Relaxed structures from a DFT study of interstitial H near the interface of Al2O3 on As-terminated In0.5Ga0.5As(001)

They can include metastable forms and reference structures, such as a clean host or a free molecule. Learned potentials proposed many of the starting structures, and made any amorphous part.

A periodic cell (Al58As56Ga24H5In24O81, charge -1), relaxed in r2SCAN:
248
Lattice="11.849 0 0 0 11.7451 0 -0.5169 -0.4714 31.2563" pbc="T T T"
As 0.879 0.65 0.235
As 4.029 4.829 0.186
As 8.136 7.677 0.243
As 8.522 1.877 0.253
As 10.606 4.72 0.381
H 5.248 5.68 0.512
As 0.585 6.441 0.521
As 9.678 9.588 0.649
As 3.442 9.309 0.665
In 5.45 2.505 1.053
In 11.763 2.676 1.588
In 5.802 8.702 1.552
Ga 2.618 11.432 1.663
Ga 8.796 11.678 1.747
Ga 8.922 5.743 1.857
Ga 2.592 5.769 1.909
In 11.665 8.492 1.966
As 7.228 4.098 2.841
As 4.053 1.27 3.022
As 4.206 7.164 3.209
As 7.306 10.179 3.157
As 10.192 1.302 3.262
As 1.42 4.087 3.271
As 1.379 10.041 3.332
As 10.041 7.148 3.499
Ga 8.624 2.774 4.496
In 5.765 5.525 4.53
In 5.639 11.622 4.581
Ga 2.822 2.666 4.67
Ga 2.821 8.587 4.704
Ga 8.608 8.679 4.736
In 11.689 5.566 4.762
In 11.646 11.522 4.782
As 7.302 1.299 6.055
As 4.165 4.162 6.125
As 9.97 4.156 6.127
As 7.238 7.113 6.089
As 4.139 10.116 6.143
As 1.437 1.254 6.184
As 1.429 7.119 6.155
As 10.006 10.082 6.209
In 5.746 2.72 7.609
In 11.626 2.72 7.581
Ga 2.786 5.64 7.571
Ga 8.653 5.702 7.558
In 5.706 8.605 7.595
In 11.649 8.583 7.616
Ga 2.784 11.544 7.641
Ga 8.642 11.593 7.576
As 1.388 4.209 9.043
As 4.149 1.267 9.112
As 10.027 1.269 9.06
As 7.311 4.242 9.072
As 4.108 7.12 9.055
As 10.015 7.138 9.079
As 1.398 10.073 9.086
As 7.307 10.105 9.058
Ga 2.759 2.762 10.515
Ga 8.697 2.773 10.495
In 11.613 5.646 10.52
Ga 2.751 8.567 10.523
Ga 8.674 8.658 10.533
In 11.641 11.562 10.526
In 5.687 5.685 10.552
In 5.752 11.552 10.584
As 1.365 1.339 11.978
As 7.351 1.361 12.005
As 4.103 4.203 12.047
As 10.056 4.16 12.029
As 1.344 7.118 11.987
As 7.283 7.182 11.994
As 4.158 10.008 11.975
As 10.057 10.121 12.026
Ga 2.776 -0.195 13.286
Ga 8.645 5.67 13.378
Ga 8.748 -0.054 13.458
In 5.78 2.803 13.533
Ga 2.656 5.635 13.468
In -0.205 8.612 13.478
In -0.184 2.754 13.584
In 5.733 8.609 13.574
As 4.125 1.213 14.772
As 1.401 10.212 14.795
As 3.982 7.096 14.917
As 9.95 7.106 14.851
As 7.399 10.245 14.872
As 7.304 4.391 15.037
As 10.104 1.311 15.134
As 1.37 4.214 15.128
Ga 8.766 8.749 16.288
Ga 2.833 8.845 16.259
In 5.617 -0.228 16.354
Ga 2.776 2.494 16.393
Ga 8.676 2.901 16.45
In 5.503 5.708 16.543
In 11.516 5.769 16.459
In -0.113 11.482 16.589
As 0.732 7.96 17.496
As 6.568 7.96 17.495
As 2.098 0.54 17.747
As 4.555 3.519 17.721
H 8.41 0.314 17.771
As 7.299 1.351 17.777
As 10.611 9.442 17.907
As 4.652 9.586 17.856
As 9.978 4.527 18.246
H 1.042 7.653 18.948
Al 3.014 3.959 19.412
O 1.421 4.695 19.747
O 9.664 -0.201 19.787
Al -0.157 3.791 19.84
O 6.901 5.917 19.81
O -0.005 2.011 19.931
Al 6.939 7.877 19.881
Al 1.559 1.082 20.019
Al 8.652 5.743 19.973
Al 7.447 1.781 20.2
O 6.979 9.654 20.166
O 4.549 0.365 20.353
O 8.786 7.524 20.395
Al 10.414 1.127 20.527
O 9.112 2.387 20.523
O 2.746 2.476 20.515
O 3.832 5.181 20.536
Al 8.369 10.709 20.516
Al 5.673 10.852 20.638
O 6.068 2.81 20.729
Al 4.461 1.981 20.788
Al 5.484 5.773 20.84
O 7.163 0.198 20.971
Al 2.168 5.852 21.036
O 5.482 7.545 21.059
O 1.11 -0.064 21.252
O 2.682 7.537 21.408
O 11.157 3.893 21.581
O 8.744 5.025 21.624
O 0.431 6.435 21.566
Al 9.859 8.287 21.651
O -0.289 8.93 21.839
O 9.145 9.914 21.902
Al 9.321 3.381 22.015
Al 4.194 8.342 22.008
O 4.804 10.056 22.037
O 10.487 0.887 22.323
Al 0.659 10.454 22.346
O 6.213 5.173 22.386
Al 1.123 7.904 22.352
O 4.357 2.717 22.498
Al 6.143 3.372 22.472
O 1.973 4.748 22.506
Al 0.181 5.046 22.584
O 7.786 2.63 22.66
Al 7.869 5.968 22.916
Al 2.72 3.245 22.952
O 9.306 7.211 22.982
O 1.95 9.455 23.001
Al 9.719 10.905 23.242
Al 11.357 1.968 23.423
O 1.243 2.398 23.501
Al 4.85 11.034 23.58
O 10.079 3.164 23.694
O 4.138 7.734 23.712
O 5.922 0.815 23.752
O 11.421 10.833 23.789
O 8.487 0.099 24.036
Al 7.498 1.566 24.041
O 1.303 7.341 24.047
O 3.577 0.575 24.145
O 7.09 7.203 24.144
O 6.093 3.191 24.318
O -0.359 5.256 24.27
O 8.24 4.953 24.405
O 6.203 10.117 24.421
Al 4.692 1.96 24.542
Al 2.619 8.614 24.532
Al 8.795 7.793 24.589
O 9.062 9.515 24.587
O 3.284 3.339 24.723
Al 5.432 7.209 24.782
O 3.794 10.008 24.785
Al 9.936 4.538 24.868
Al 7.763 10.571 25.086
O -0.27 1.53 25.196
Al 6.704 4.554 25.219
Al 0.901 6.108 25.251
Al -0.184 -0.267 25.409
Al 1.51 2.42 25.356
O 5.209 5.515 25.361
Al 3.017 -0.273 25.649
O 8.021 1.791 25.803
Al 3.683 4.649 25.918
O 2.541 5.924 25.903
O 9.582 6.949 25.881
O 1.343 10.805 25.889
Al 5.334 9.903 25.974
O 2.504 1.331 26.337
O 1.014 3.741 26.325
O 5.366 8.157 26.283
O 2.256 8.497 26.3
O 10.21 -0.042 26.41
Al 9.797 1.792 26.386
O 5.059 1.948 26.35
O 9.914 3.673 26.371
O 7.06 10.448 26.709
O 0.339 6.709 26.805
Al 6.69 2.205 26.948
O 6.837 4.003 26.87
O 4.338 11.068 26.854
Al 10.658 7.532 27.129
O 11.154 9.239 27.14
Al 1.136 9.6 27.321
Al 2.157 7.006 27.432
Al 3.585 2.023 27.648
O 3.583 3.867 27.551
Al 10.54 10.752 27.905
Al 5.218 7.661 28.002
Al 1.163 3.718 28.062
O 9.767 2.088 28.19
Al 9.82 3.896 28.175
O 3.865 6.559 28.157
Al 6.867 4.972 28.331
O 6.678 6.699 28.289
O 0.359 11.153 28.3
Al 7.599 10.227 28.419
O 8.358 8.677 28.456
O 7.159 1.745 28.555
O 1.659 8.391 28.628
Al 4.526 11.033 28.614
O 1.87 2.142 28.665
O -0.422 4.255 28.704
O 8.559 5.021 28.706
O 1.725 5.406 28.683
O 4.531 9.112 28.745
O 9.059 11.235 28.729
O 10.379 6.884 28.767
O 4.531 1.139 28.874
Al 3.597 5.018 29.038
Al 8.475 7.039 29.089
O 2.776 10.935 29.109
Al 1.443 0.448 29.348
Al 8.746 1.158 29.312
O 5.489 4.43 29.281
O 6.232 11.038 29.271
Al -0.038 5.879 29.375
Al 2.91 9.188 29.621
Al 6.067 1.049 29.904
H 5.612 4.145 30.198
H 9.625 9.361 30.494

A periodic cell (Al58As56Ga24H5In24O81, charge -1), relaxed in r2SCAN:
248
Lattice="11.849 0 0 0 11.7451 0 -0.5169 -0.4714 31.2563" pbc="T T T"
As 0.865 0.694 0.236
As 8.005 1.865 0.178
As 4.115 4.653 0.228
As 8.136 7.729 0.221
As 10.649 4.806 0.396
H 5.122 5.757 0.487
As 0.67 6.463 0.519
As 3.429 9.308 0.702
As 9.663 9.635 0.666
In 5.814 8.671 1.517
In 11.785 2.737 1.589
In 5.761 3.016 1.586
Ga 2.633 11.47 1.606
Ga 8.623 11.685 1.716
Ga 9.015 5.923 1.84
Ga 2.635 5.623 1.916
In 11.727 8.559 1.923
As 4.159 1.309 2.953
As 10.105 1.343 3.148
As 7.426 4.387 3.107
As 4.182 7.16 3.172
As 7.261 10.158 3.175
As 1.397 4.081 3.331
As 1.407 10.12 3.323
As 10.13 7.255 3.524
Ga 2.879 2.691 4.647
Ga 8.704 2.798 4.583
In 5.662 11.648 4.601
In 5.73 5.693 4.665
Ga 2.833 8.621 4.671
Ga 8.644 8.741 4.745
In 11.609 11.6 4.699
In 11.708 5.62 4.797
As 1.456 1.276 6.13
As 7.319 1.336 6.074
As 4.183 4.182 6.148
As 7.292 7.207 6.149
As 4.147 10.141 6.136
As 10.021 4.199 6.177
As 1.462 7.169 6.161
As 10.037 10.154 6.202
Ga 8.671 -0.107 7.593
In 5.769 2.754 7.639
In 11.694 2.752 7.592
Ga 2.804 5.679 7.584
Ga 8.671 5.736 7.598
In 11.67 8.637 7.61
In 5.727 8.681 7.633
Ga 2.779 11.566 7.623
As 4.149 1.29 9.1
As 10.065 1.312 9.058
As 1.419 4.251 9.059
As 7.325 4.279 9.094
As 4.134 7.158 9.056
As 10.041 7.187 9.079
As 1.412 10.111 9.092
As 7.334 10.166 9.081
In 11.656 -0.15 10.543
Ga 2.781 2.789 10.526
Ga 8.725 2.806 10.504
In 11.625 5.682 10.526
Ga 2.768 8.599 10.526
Ga 8.69 8.694 10.547
In 5.758 -0.146 10.598
In 5.699 5.724 10.575
As 1.38 1.374 11.985
As 7.368 1.4 12.006
As 10.074 4.194 12.032
As 1.361 7.148 11.982
As 7.303 7.216 12.003
As 4.174 10.038 11.973
As 10.07 10.152 12.033
As 4.121 4.227 12.053
Ga 2.79 -0.17 13.289
Ga 8.658 5.694 13.391
Ga 8.755 -0.024 13.468
Ga 2.664 5.659 13.471
In -0.195 8.63 13.482
In -0.176 2.783 13.597
In 5.797 2.831 13.552
In 5.747 8.643 13.584
As 4.14 1.232 14.773
As 1.406 10.236 14.781
As 3.99 7.125 14.903
As 9.963 7.128 14.857
As 7.407 10.276 14.881
As 7.318 4.417 15.046
As 10.102 1.343 15.138
As 1.378 4.242 15.13
Ga 2.84 8.873 16.248
Ga 8.769 8.77 16.294
In 5.629 -0.194 16.377
Ga 2.785 2.511 16.395
Ga 8.679 2.93 16.484
In 5.5 5.736 16.538
In 11.519 5.785 16.478
In -0.116 -0.245 16.576
As 0.743 7.982 17.488
As 6.575 7.975 17.495
As 2.094 0.541 17.726
As 4.559 3.556 17.7
H 8.415 0.342 17.792
As 7.302 1.377 17.809
As 4.652 9.6 17.842
As 10.62 9.463 17.9
As 9.981 4.531 18.252
H 1.063 7.692 18.941
Al 3.015 3.955 19.406
O 9.662 -0.212 19.794
O 1.417 4.682 19.751
O 6.893 5.916 19.808
O -0.011 1.995 19.928
Al -0.157 3.775 19.852
Al 6.931 7.873 19.89
Al 1.551 1.063 20.009
Al 8.642 5.74 19.992
O 6.971 9.653 20.168
Al 7.436 1.786 20.254
O 4.55 0.351 20.36
O 2.753 2.443 20.432
O 8.78 7.523 20.398
Al 10.413 1.113 20.545
O 9.112 2.376 20.54
O 3.826 5.169 20.538
Al 8.366 10.704 20.526
O 6.038 2.799 20.746
Al 5.676 10.847 20.671
Al 4.436 1.961 20.816
Al 5.478 5.763 20.847
O 7.162 0.189 20.993
Al 2.164 5.829 21.054
O 5.47 7.539 21.054
O 1.098 -0.08 21.25
O 2.671 7.522 21.41
O 11.14 3.887 21.578
O 8.732 5.014 21.632
O 0.426 6.415 21.574
Al 9.842 8.28 21.672
O -0.306 8.923 21.846
O 9.131 9.909 21.913
Al 9.312 3.37 22.035
Al 4.183 8.329 22.016
O 4.794 10.044 22.046
O 10.487 0.863 22.338
Al 1.109 7.895 22.349
O 6.2 5.163 22.388
Al 0.642 10.45 22.366
O 4.31 2.721 22.494
Al 6.106 3.362 22.499
O 1.958 4.72 22.523
Al 0.165 5.026 22.591
O 7.764 2.624 22.661
Al 7.855 5.943 22.94
O 9.291 7.196 22.99
O 1.937 9.443 23
Al 2.71 3.245 23.051
Al 9.704 10.898 23.26
Al 11.343 1.924 23.475
O 1.229 2.379 23.554
Al 4.84 11.03 23.591
O 10.076 3.139 23.707
O 4.125 7.701 23.709
O 5.918 0.817 23.76
O 11.403 10.82 23.823
O 1.28 7.336 24.044
O 8.486 0.104 24.073
Al 7.491 1.584 24.076
O 7.078 7.185 24.149
O 3.582 0.559 24.182
O 6.066 3.187 24.335
O -0.378 5.23 24.276
O 8.236 4.928 24.42
O 6.194 10.115 24.409
Al 2.61 8.593 24.531
Al 4.704 1.931 24.617
Al 8.78 7.78 24.598
O 9.057 9.503 24.575
O 3.296 3.303 24.776
Al 5.417 7.163 24.784
O 3.782 9.983 24.774
Al 9.925 4.499 24.899
Al 7.754 10.552 25.081
O -0.288 1.48 25.237
Al 0.878 6.093 25.232
Al 6.718 4.516 25.278
Al 1.474 2.358 25.417
O 5.209 5.48 25.384
Al -0.233 -0.311 25.471
Al 3.008 -0.32 25.667
O 8.016 1.897 25.786
O 2.507 5.867 25.862
O 9.575 6.938 25.885
O 1.323 10.78 25.91
Al 3.685 4.626 25.955
Al 5.343 9.861 25.964
O 5.333 8.126 26.266
O 2.241 8.468 26.3
O 2.506 1.277 26.37
O 5.077 1.909 26.408
O 0.991 3.677 26.382
O 9.925 3.672 26.428
O 10.167 -0.049 26.515
Al 9.72 1.795 26.471
O 7.077 10.332 26.689
O 0.329 6.659 26.802
O 6.891 4.028 26.93
O 4.317 10.975 26.876
Al 6.693 2.233 27.101
Al 10.661 7.513 27.122
O 11.168 9.214 27.103
Al 1.14 9.565 27.329
Al 2.144 6.959 27.397
O 3.554 3.806 27.566
Al 3.596 1.97 27.666
O 3.817 6.536 28.039
Al 5.21 7.591 27.976
Al 10.536 10.665 27.962
O 7.406 0.975 28.132
Al 1.186 3.681 28.112
Al 9.806 3.948 28.227
O 6.757 6.758 28.208
O 9.715 2.138 28.303
O 0.348 11.093 28.328
Al 6.769 4.978 28.447
O 8.483 8.71 28.44
Al 7.631 10.242 28.4
O 1.588 8.295 28.631
Al 4.462 10.856 28.639
O 1.861 2.081 28.698
O 1.757 5.367 28.726
H 6.126 2.681 28.779
O -0.411 4.245 28.75
O 8.521 5.04 28.775
O 10.401 6.856 28.759
O 4.452 8.981 28.783
O 4.412 0.959 28.911
Al 3.709 5.001 28.995
Al 8.469 7.032 28.996
O 9.185 11.121 28.975
O 2.705 10.8 29.12
Al 1.442 0.393 29.333
Al 8.752 1.058 29.314
Al 0.012 5.884 29.345
O 6.169 10.87 29.255
Al 6.106 1.004 29.432
O 5.378 4.829 29.386
Al 2.839 9.06 29.631
H 9.573 9.393 30.505

A periodic cell (Al58As56Ga24H5In24O81, charge +1), relaxed in r2SCAN:
248
Lattice="11.849 0 0 0 11.7451 0 -0.5169 -0.4714 31.2563" pbc="T T T"
As 7.964 2.065 0.235
As 4.147 4.695 0.236
As 8.119 7.751 0.243
As 0.87 0.655 0.277
As 10.643 4.8 0.393
H 5.261 5.711 0.435
As 0.667 6.476 0.509
As 9.616 9.695 0.648
As 3.438 9.294 0.665
In 11.788 2.725 1.586
In 5.773 8.7 1.591
Ga 2.624 11.416 1.646
In 5.725 2.898 1.719
Ga 8.533 -0.012 1.77
Ga 8.999 5.916 1.846
Ga 2.62 5.694 1.93
In 11.689 8.583 1.912
As 4.09 1.267 3.025
As 10.078 1.367 3.141
As 7.388 4.396 3.121
As 4.181 7.161 3.216
As 7.254 10.153 3.219
As 1.41 4.087 3.309
As 1.385 10.093 3.349
As 10.119 7.251 3.517
Ga 8.683 2.813 4.605
Ga 2.839 2.696 4.696
In 5.715 5.685 4.718
Ga 2.805 8.607 4.717
In 5.649 11.638 4.66
In 11.579 11.596 4.703
In 11.711 5.617 4.792
Ga 8.646 8.722 4.785
As 7.313 1.341 6.097
As 1.417 1.272 6.151
As 4.161 4.173 6.183
As 10.017 4.208 6.181
As 1.442 7.154 6.191
As 7.28 7.205 6.182
As 4.124 10.128 6.168
As 10.028 10.152 6.224
Ga 8.659 -0.109 7.622
In 11.67 2.756 7.623
Ga 2.787 5.673 7.624
Ga 8.668 5.732 7.624
In 11.659 8.633 7.642
Ga 2.757 11.564 7.648
In 5.758 2.746 7.673
In 5.714 8.679 7.673
As 4.136 1.28 9.124
As 10.051 1.311 9.085
As 1.402 4.246 9.093
As 7.321 4.273 9.115
As 4.121 7.154 9.087
As 10.033 7.182 9.108
As 1.401 10.106 9.12
As 7.325 10.165 9.11
Ga 8.716 2.803 10.535
In 5.744 -0.154 10.632
In 11.645 -0.153 10.566
Ga 2.771 2.783 10.551
In 5.694 5.718 10.596
In 11.618 5.685 10.567
Ga 2.76 8.598 10.561
Ga 8.684 8.691 10.576
As 1.375 1.363 12.009
As 7.36 1.393 12.034
As 1.356 7.153 12.025
As 7.293 7.212 12.026
As 4.165 10.029 12.017
As 4.114 4.224 12.075
As 10.066 4.19 12.068
As 10.069 10.146 12.061
Ga 2.778 -0.173 13.323
Ga 8.65 5.701 13.416
Ga 8.752 -0.034 13.489
Ga 2.667 5.657 13.499
In -0.194 8.642 13.526
In -0.172 2.774 13.618
In 5.789 2.828 13.568
In 5.74 8.622 13.619
As 4.129 1.237 14.801
As 1.417 10.237 14.846
As 9.96 7.13 14.886
As 7.406 10.262 14.902
As 3.996 7.095 14.963
As 7.311 4.409 15.071
As 10.12 1.321 15.158
As 1.382 4.237 15.157
Ga 2.838 8.843 16.298
Ga 8.777 8.772 16.323
In 5.61 -0.22 16.373
Ga 2.772 2.515 16.416
Ga 8.691 2.91 16.462
In 11.521 5.78 16.49
In -0.104 -0.244 16.64
In 5.522 5.707 16.598
As 0.742 7.962 17.532
As 6.575 7.973 17.513
H 8.411 0.309 17.744
As 2.11 0.59 17.797
As 7.309 1.351 17.768
As 4.556 3.488 17.788
As 4.66 9.596 17.888
As 10.627 9.449 17.952
As 9.976 4.514 18.254
H 1.06 7.658 18.984
Al 2.998 3.984 19.438
O 9.608 -0.202 19.747
O 1.401 4.69 19.772
O 6.876 5.915 19.821
Al -0.186 3.794 19.883
Al 6.925 7.87 19.896
O -0.022 2.008 19.98
Al 8.628 5.717 19.958
Al 1.552 1.103 20.065
Al 7.459 1.76 20.18
O 6.954 9.645 20.182
O 4.543 0.397 20.295
O 8.771 7.493 20.408
Al 10.388 1.095 20.506
Al 8.345 10.69 20.517
O 9.109 2.365 20.561
O 3.825 5.176 20.577
Al 5.642 10.862 20.603
Al 4.508 2.013 20.723
O 2.726 2.532 20.694
O 6.117 2.828 20.726
Al 5.48 5.778 20.875
O 7.141 0.191 20.979
Al 2.139 5.845 21.063
O 5.456 7.551 21.069
O 1.145 -0.055 21.28
O 2.653 7.533 21.39
O 11.144 3.896 21.627
O 8.733 4.978 21.599
O 0.416 6.415 21.63
Al 9.926 8.266 21.589
O -0.235 8.954 21.774
O 9.166 9.872 21.863
Al 9.314 3.355 22.049
Al 4.141 8.375 21.961
O 4.761 10.087 22.014
O 10.465 0.775 22.294
Al 1.119 7.912 22.34
Al 0.706 10.448 22.348
O 6.248 5.169 22.407
O 4.413 2.636 22.51
Al 6.165 3.366 22.473
O 1.991 4.746 22.521
O 7.774 2.583 22.72
Al 2.679 3.14 22.66
Al 0.194 5.018 22.661
Al 7.984 5.983 22.888
O 9.519 7.14 22.934
O 2.018 9.459 22.989
Al 9.768 10.881 23.183
Al 11.376 1.876 23.341
O 1.226 2.358 23.291
Al 4.779 10.97 23.596
O 10.1 3.062 23.713
O 4.162 7.813 23.677
O 11.446 10.746 23.782
O 5.888 0.68 23.894
O 8.455 -0.005 23.986
Al 7.474 1.451 24.034
O 7.301 7.307 24.027
O 3.497 0.523 24.147
O 1.229 7.431 24.063
O 6.024 3.204 24.328
O 8.308 4.943 24.392
O -0.344 5.194 24.379
H 4.669 5.598 24.369
O 6.149 9.798 24.374
Al 4.61 1.952 24.479
Al 9.022 7.753 24.527
Al 2.635 8.615 24.543
O 9.175 9.479 24.525
O 3.155 3.227 24.633
Al 5.669 7.663 24.626
Al 9.957 4.376 24.936
O 3.823 10 24.894
Al 7.746 10.385 24.91
O -0.064 1.374 25.019
O 5.357 5.834 25.003
Al 6.688 4.643 25.08
Al 1.537 2.193 25.157
Al 0.74 6.32 25.31
Al -0.154 -0.334 25.393
Al 3.028 -0.321 25.716
O 7.897 1.721 25.796
O 2.398 5.902 25.9
O 9.704 6.946 25.88
O 1.353 10.706 25.911
Al 2.8 4.267 26.034
Al 5.368 9.917 26.081
O 4.915 1.942 26.306
O 1.171 3.533 26.32
O 5.428 8.162 26.338
O 2.281 8.427 26.307
O 2.448 1.234 26.357
O 10.315 0.04 26.487
O 9.883 3.479 26.461
Al 9.527 1.68 26.593
O 7.157 10.336 26.563
O 6.726 4.138 26.735
Al 6.531 2.351 26.766
O 0.296 6.78 26.954
O 4.41 11.119 26.953
O 11.148 9.266 27.247
Al 10.522 7.59 27.295
Al 1.144 9.534 27.341
Al 2.154 6.987 27.485
Al 3.513 1.924 27.63
O 3.44 3.752 27.589
Al 5.197 7.606 28.032
Al 10.652 10.834 28
Al 1.115 3.541 28.134
O 3.831 6.493 28.227
O 8.522 8.415 28.226
Al 7.757 9.985 28.22
Al 9.683 3.69 28.333
Al 6.738 4.864 28.345
O 9.382 1.915 28.363
O 6.904 2.007 28.417
O 6.595 6.602 28.435
O 0.498 11.093 28.38
O 1.845 2.021 28.718
O 11.356 4.055 28.699
O 8.448 4.902 28.736
O 1.672 5.243 28.717
O 1.787 8.431 28.656
O 9.076 11.09 28.732
Al 4.77 11.168 28.729
O 4.696 9.127 28.805
O 10.339 6.714 28.851
O 4.492 1.287 28.984
Al 3.635 4.878 29.032
O 6.581 11.097 29.006
Al 8.447 6.85 29.107
Al 8.001 0.777 29.209
O 5.432 4.09 29.225
O 2.993 11.001 29.258
Al 1.543 0.369 29.446
Al -0.086 5.704 29.367
Al 3.058 9.234 29.625
Al 5.707 2.35 29.734
H 9.546 9.434 30.481

A periodic cell (Al58As56Ga24H5In24O81, charge +1), relaxed in r2SCAN:
248
Lattice="11.849 0 0 0 11.7451 0 -0.5169 -0.4714 31.2563" pbc="T T T"
As 0.857 0.732 0.218
As 7.963 1.811 0.237
As 4.141 4.738 0.206
As 8.167 7.772 0.225
As 10.661 4.837 0.374
H 5.161 5.857 0.405
As 0.673 6.505 0.473
As 9.693 9.69 0.645
As 3.454 9.374 0.68
In 5.821 8.729 1.535
In 11.804 2.776 1.586
Ga 2.627 11.515 1.597
In 5.771 3.036 1.695
Ga 9.054 5.962 1.845
Ga 8.656 11.678 1.813
Ga 2.622 5.736 1.91
In 11.757 8.605 1.91
As 4.149 1.332 2.965
As 7.457 4.45 3.122
As 10.134 1.389 3.16
As 4.208 7.205 3.17
As 7.275 10.169 3.21
As 1.437 4.126 3.298
As 1.426 10.163 3.32
As 10.166 7.298 3.514
In 5.677 -0.061 4.628
Ga 8.726 2.833 4.608
Ga 2.888 2.737 4.667
In 5.743 5.736 4.693
Ga 2.845 8.662 4.683
In 11.631 11.634 4.722
In 11.741 5.654 4.793
Ga 8.673 8.756 4.776
As 1.473 1.316 6.138
As 7.337 1.372 6.08
As 4.162 10.17 6.142
As 4.2 4.215 6.156
As 10.051 4.239 6.175
As 1.482 7.203 6.161
As 7.312 7.237 6.167
As 10.058 10.184 6.212
Ga 8.687 -0.08 7.608
In 11.708 2.786 7.613
Ga 2.818 5.714 7.6
Ga 8.694 5.76 7.615
In 11.69 8.663 7.628
Ga 2.796 11.599 7.637
In 5.784 2.781 7.657
In 5.744 8.714 7.655
As 4.167 1.314 9.11
As 10.08 1.34 9.065
As 1.435 4.285 9.071
As 7.346 4.303 9.1
As 4.151 7.186 9.065
As 10.061 7.212 9.089
As 1.431 10.139 9.098
As 7.353 10.197 9.093
Ga 2.795 2.815 10.535
Ga 8.739 2.828 10.52
Ga 2.784 8.626 10.541
In 5.771 -0.126 10.62
In 11.668 -0.128 10.551
In 5.715 5.746 10.582
In 11.64 5.711 10.552
Ga 8.709 8.719 10.561
As 1.395 1.392 11.986
As 7.383 1.419 12.019
As 10.085 4.216 12.048
As 1.376 7.182 12.001
As 7.316 7.239 12.006
As 4.189 10.054 11.993
As 10.091 10.172 12.044
As 4.134 4.253 12.058
Ga 2.796 -0.152 13.298
Ga 8.664 5.722 13.402
Ga 8.771 -0.01 13.478
Ga 2.679 5.684 13.482
In -0.176 8.662 13.511
In -0.16 2.795 13.6
In 5.803 2.85 13.555
In 5.759 8.645 13.602
As 4.14 1.255 14.778
As 1.435 10.262 14.821
As 4.008 7.125 14.939
As 9.975 7.151 14.869
As 7.423 10.28 14.884
As 10.131 1.348 15.142
As 1.392 4.26 15.133
As 7.318 4.434 15.052
Ga 8.793 8.793 16.312
Ga 2.847 8.867 16.283
In 5.63 -0.194 16.352
Ga 2.782 2.534 16.394
Ga 8.697 2.94 16.451
In 11.531 5.796 16.476
In -0.091 -0.224 16.616
In 5.512 5.721 16.581
As 0.756 7.982 17.507
As 6.586 7.979 17.493
H 8.417 0.339 17.737
As 7.309 1.378 17.743
As 2.123 0.599 17.777
As 4.552 3.506 17.759
As 10.644 9.473 17.933
As 4.683 9.618 17.867
As 9.972 4.52 18.22
H 1.083 7.687 18.957
Al 2.98 3.928 19.433
O 1.385 4.65 19.74
O 9.591 -0.241 19.758
Al -0.192 3.743 19.821
O 6.865 5.885 19.795
O -0.039 1.959 19.935
Al 6.906 7.84 19.881
Al 8.62 5.713 19.95
Al 1.534 1.052 20.061
Al 7.415 1.755 20.164
O 6.93 9.607 20.174
O 4.465 0.346 20.329
O 8.754 7.488 20.383
Al 10.366 1.075 20.495
O 9.084 2.349 20.495
Al 8.301 10.677 20.508
O 3.795 5.141 20.555
Al 5.585 10.804 20.554
O 2.69 2.48 20.694
O 6.048 2.797 20.704
Al 4.456 1.955 20.779
Al 5.453 5.732 20.835
O 7.081 0.171 20.91
Al 2.123 5.815 21.04
O 5.442 7.5 21.05
O 1.088 -0.114 21.265
O 2.632 7.499 21.406
O 11.111 3.857 21.551
O 8.709 4.983 21.593
O 0.388 6.393 21.566
Al 9.821 8.257 21.64
O -0.33 8.893 21.851
O 9.104 9.883 21.88
Al 9.292 3.343 21.981
Al 4.149 8.299 21.986
O 4.732 10.018 21.983
O 10.438 0.808 22.291
O 6.192 5.137 22.383
Al 1.074 7.853 22.365
Al 0.631 10.406 22.356
O 4.378 2.645 22.513
Al 6.132 3.338 22.455
O 1.925 4.683 22.489
O 7.759 2.58 22.63
Al 0.142 4.991 22.566
Al 2.654 3.115 22.752
Al 7.854 5.932 22.888
O 9.276 7.167 22.966
O 1.902 9.397 23.02
Al 9.711 10.893 23.189
Al 11.312 1.881 23.405
O 1.194 2.31 23.444
Al 4.806 10.983 23.524
O 10.048 3.094 23.657
O 4.101 7.687 23.695
O 5.896 0.75 23.757
O 11.395 10.812 23.794
O 8.456 0.044 23.999
Al 7.475 1.512 24.004
O 3.532 0.518 24.09
O 1.266 7.275 24.061
O 7.068 7.14 24.151
O 6.082 3.14 24.313
O -0.396 5.194 24.254
O 6.155 10.029 24.349
O 8.231 4.905 24.368
Al 4.643 1.921 24.465
Al 2.583 8.548 24.527
Al 8.778 7.741 24.579
O 9.044 9.458 24.564
O 3.222 3.271 24.655
Al 9.911 4.459 24.826
Al 5.4 7.167 24.753
O 3.752 9.958 24.755
Al 7.719 10.496 24.994
O -0.329 1.492 25.192
Al 6.681 4.543 25.159
Al 0.873 6.012 25.249
Al 1.521 2.406 25.275
O 5.17 5.47 25.327
Al -0.23 -0.305 25.422
Al 2.966 -0.325 25.593
O 8.022 1.765 25.755
Al 3.647 4.579 25.839
O 2.526 5.876 25.896
O 9.553 6.905 25.885
Al 5.292 9.857 25.907
O 1.297 10.764 25.911
O 2.461 1.282 26.283
O 5.017 1.893 26.316
O 0.997 3.713 26.272
O 5.323 8.116 26.265
O 2.232 8.457 26.311
O 10.169 -0.074 26.442
Al 9.78 1.755 26.374
O 9.899 3.63 26.353
O 7.035 10.399 26.628
Al 6.663 2.204 26.825
O 6.832 3.995 26.82
O 0.321 6.628 26.818
O 4.294 11.02 26.807
Al 10.645 7.491 27.107
O 11.124 9.197 27.131
Al 1.098 9.557 27.326
Al 2.144 6.954 27.401
O 3.573 3.794 27.491
Al 3.548 1.954 27.575
Al 10.466 10.693 27.916
Al 1.126 3.66 28.013
Al 5.168 7.614 27.973
Al 9.793 3.901 28.132
O 9.69 2.097 28.22
O 3.843 6.49 28.154
Al 6.849 4.979 28.267
O 6.662 6.71 28.297
Al 7.58 10.18 28.316
O 0.272 11.102 28.332
O 7.091 1.667 28.431
O 8.413 8.673 28.405
Al 4.41 10.891 28.544
O 1.829 2.087 28.612
O 1.586 8.291 28.634
O -0.446 4.228 28.671
O 8.531 5.014 28.69
O 1.737 5.301 28.687
O 4.426 9.027 28.736
O 10.371 6.853 28.757
O 8.986 11.245 28.768
O 4.411 1.041 28.887
Al 3.593 4.914 28.962
O 2.671 10.841 29.047
Al 8.486 7.031 29.053
O 6.152 10.913 29.125
O 5.487 4.375 29.213
Al 1.382 0.413 29.296
Al 8.631 1.179 29.286
Al -0.024 5.856 29.31
Al 6.002 0.886 29.621
Al 2.819 9.104 29.618
H 5.638 4.168 30.147
H 9.574 9.502 30.479
